Relaxed surfaces of TmNiB4 (Pbam)

Miller indices refer to the conventional cell with roughly a = 5.9 Å, b = 11.4 Å, c = 3.4 Å. A slab's termination, or an adsorbate's site, needn't be the most stable one. Unless it was free, the lattice is the bulk crystal's, which may come from another functional.

A (211) slab with S added as an adsorbate (B64Ni16STm16), relaxed in RPBE with the first 48 atoms held:
97
Lattice="9.0286 0 0 2.584 11.6682 0 0 0 23.038" pbc="T T F"
B 8.085 5.783 6.524
B 7.925 7.402 6.549
B 4.373 1.471 6.625
B 7.231 11.56 6.556
B 3.996 5.707 6.748
B 0.308 0.008 6.807
Ni 2.584 0.411 6.825
Tm 7.019 1.174 6.777
Ni 6.114 6.357 6.801
Tm 10.522 6.955 6.757
B 3.43 8.799 6.82
B 8.929 3.121 6.927
B 4.952 4.435 7.123
B 4.116 7.321 7.108
Tm 6.078 9.24 7.099
B 3.762 10.334 7.148
B 0.584 1.601 7.171
Tm 2.564 3.408 7.179
B 9.227 4.712 7.282
Ni 10.648 9.921 7.307
B 8.365 10.489 7.308
Ni 7.101 4.063 7.414
B 8.668 8.747 7.362
B 5.112 2.809 7.465
B 1.734 1.196 8.615
B 5.551 5.362 8.607
B 5.264 7.119 8.587
B 4.619 11.073 8.599
B 1.248 5.255 8.66
B 9.295 11.197 8.669
B 9.826 8.444 8.798
Ni 8.918 0.05 8.949
B 6.284 2.647 8.895
Ni 3.388 5.917 8.857
Tm 7.919 6.559 9.022
Tm 4.395 0.728 9.066
B 10.527 6.884 9.376
Tm 3.389 8.813 9.427
Ni 7.914 9.513 9.399
B 6.993 1.079 9.467
Tm 8.891 2.975 9.47
Ni 4.399 3.621 9.562
B 2.162 4.137 9.628
B 6.554 4.3 9.586
B 10.104 9.992 9.562
B 5.71 10.107 9.647
B 2.486 2.427 9.72
B 6.013 8.347 9.666
B 2.663 6.683 10.81
B 8.154 0.757 10.86
B 7.602 4.806 10.919
B 2.97 4.978 10.932
B 11.042 10.663 10.892
Ni 9.786 5.471 10.985
B 6.647 10.778 10.982
Tm 1.749 0.296 11.105
Tm 5.271 6.131 11.063
B 7.187 8.031 11.071
Ni 8.833 11.256 11.137
B 3.634 2.226 11.162
Tm 6.236 2.539 11.505
Tm 9.78 8.378 11.467
B 7.9 6.453 11.627
Ni 5.256 9.056 11.595
B 4.346 0.667 11.748
Ni 1.763 3.218 11.767
B 8.893 1.983 11.933
B 8.561 3.721 11.882
B 3.913 3.862 11.871
B 3.419 7.908 11.919
B 7.467 9.574 11.874
B 3.108 9.704 11.941
Ni 7.114 5.047 13.085
B 9.085 6.261 13.055
B 5.513 0.355 13.176
B 5.023 4.393 13.191
B 9.307 4.567 13.222
B 8.401 10.281 13.236
Ni 6.115 10.865 13.229
B 1.02 1.81 13.366
B 4.58 7.497 13.356
B 3.98 10.436 13.395
Tm 10.691 11.537 13.441
Tm 2.599 5.668 13.515
B 5.296 5.978 13.596
B 1.701 0.322 13.685
Ni 8.064 2.744 13.736
Ni 2.566 8.678 13.705
B 4.838 9.09 13.737
Tm 7.173 7.92 13.766
Tm 3.643 2.183 13.88
B 9.798 7.605 13.901
B 6.271 1.702 13.976
B 6.137 3.335 13.989
B 9.532 9.19 13.974
B 1.178 3.387 14.076
S 2.325 3.836 15.499

A (211) slab with S added as an adsorbate (B64Ni16STm16), relaxed in RPBE with the first 48 atoms held:
97
Lattice="9.0286 0 0 2.584 11.6682 0 0 0 23.038" pbc="T T F"
B 8.085 5.783 6.524
B 7.925 7.402 6.549
B 4.373 1.471 6.625
B 7.231 11.56 6.556
B 3.996 5.707 6.748
B 0.308 0.008 6.807
Ni 2.584 0.411 6.825
Tm 7.019 1.174 6.777
Ni 6.114 6.357 6.801
Tm 10.522 6.955 6.757
B 3.43 8.799 6.82
B 8.929 3.121 6.927
B 4.952 4.435 7.123
B 4.116 7.321 7.108
Tm 6.078 9.24 7.099
B 3.762 10.334 7.148
B 0.584 1.601 7.171
Tm 2.564 3.408 7.179
B 9.227 4.712 7.282
Ni 10.648 9.921 7.307
B 8.365 10.489 7.308
Ni 7.101 4.063 7.414
B 8.668 8.747 7.362
B 5.112 2.809 7.465
B 1.734 1.196 8.615
B 5.551 5.362 8.607
B 5.264 7.119 8.587
B 4.619 11.073 8.599
B 1.248 5.255 8.66
B 9.295 11.197 8.669
B 9.826 8.444 8.798
Ni 8.918 0.05 8.949
B 6.284 2.647 8.895
Ni 3.388 5.917 8.857
Tm 7.919 6.559 9.022
Tm 4.395 0.728 9.066
B 10.527 6.884 9.376
Tm 3.389 8.813 9.427
Ni 7.914 9.513 9.399
B 6.993 1.079 9.467
Tm 8.891 2.975 9.47
Ni 4.399 3.621 9.562
B 2.162 4.137 9.628
B 6.554 4.3 9.586
B 10.104 9.992 9.562
B 5.71 10.107 9.647
B 2.486 2.427 9.72
B 6.013 8.347 9.666
B 2.652 6.677 10.804
B 8.163 0.759 10.863
B 7.615 4.802 10.946
B 2.98 4.966 10.913
B 11.046 10.66 10.863
Ni 9.772 5.467 10.97
B 6.641 10.779 10.994
Tm 1.753 0.285 11.099
Tm 5.278 6.142 11.062
B 7.183 8.021 11.063
Ni 8.849 11.269 11.114
B 3.648 2.23 11.167
Tm 6.259 2.555 11.514
Tm 9.775 8.364 11.455
B 7.892 6.45 11.639
Ni 1.758 3.187 11.68
Ni 5.274 9.084 11.658
B 4.352 0.664 11.75
B 7.481 9.56 11.847
B 8.912 1.978 11.945
B 8.621 3.738 11.923
B 3.899 3.859 11.89
B 3.398 7.904 11.899
B 3.094 9.701 11.892
Ni 7.069 5.06 13.122
B 9.058 6.286 13.076
B 8.452 10.289 13.145
B 5.545 0.372 13.151
B 3.979 10.374 13.241
B 4.955 4.412 13.28
B 4.558 7.569 13.291
Ni 6.195 10.908 13.308
B 1.045 1.76 13.428
B 9.246 4.654 13.39
Tm 2.589 5.715 13.364
Tm 10.702 11.522 13.438
B 1.72 0.261 13.649
B 5.236 6.024 13.58
Ni 8.077 2.756 13.727
Ni 2.549 8.691 13.695
Tm 3.66 2.151 13.794
B 1.171 3.38 13.795
Tm 7.166 7.963 13.821
B 9.795 7.628 13.905
B 9.567 9.22 13.941
B 6.274 1.707 13.972
B 6.093 3.321 14.012
B 4.772 9.084 14.085
S 5.942 9.711 15.388
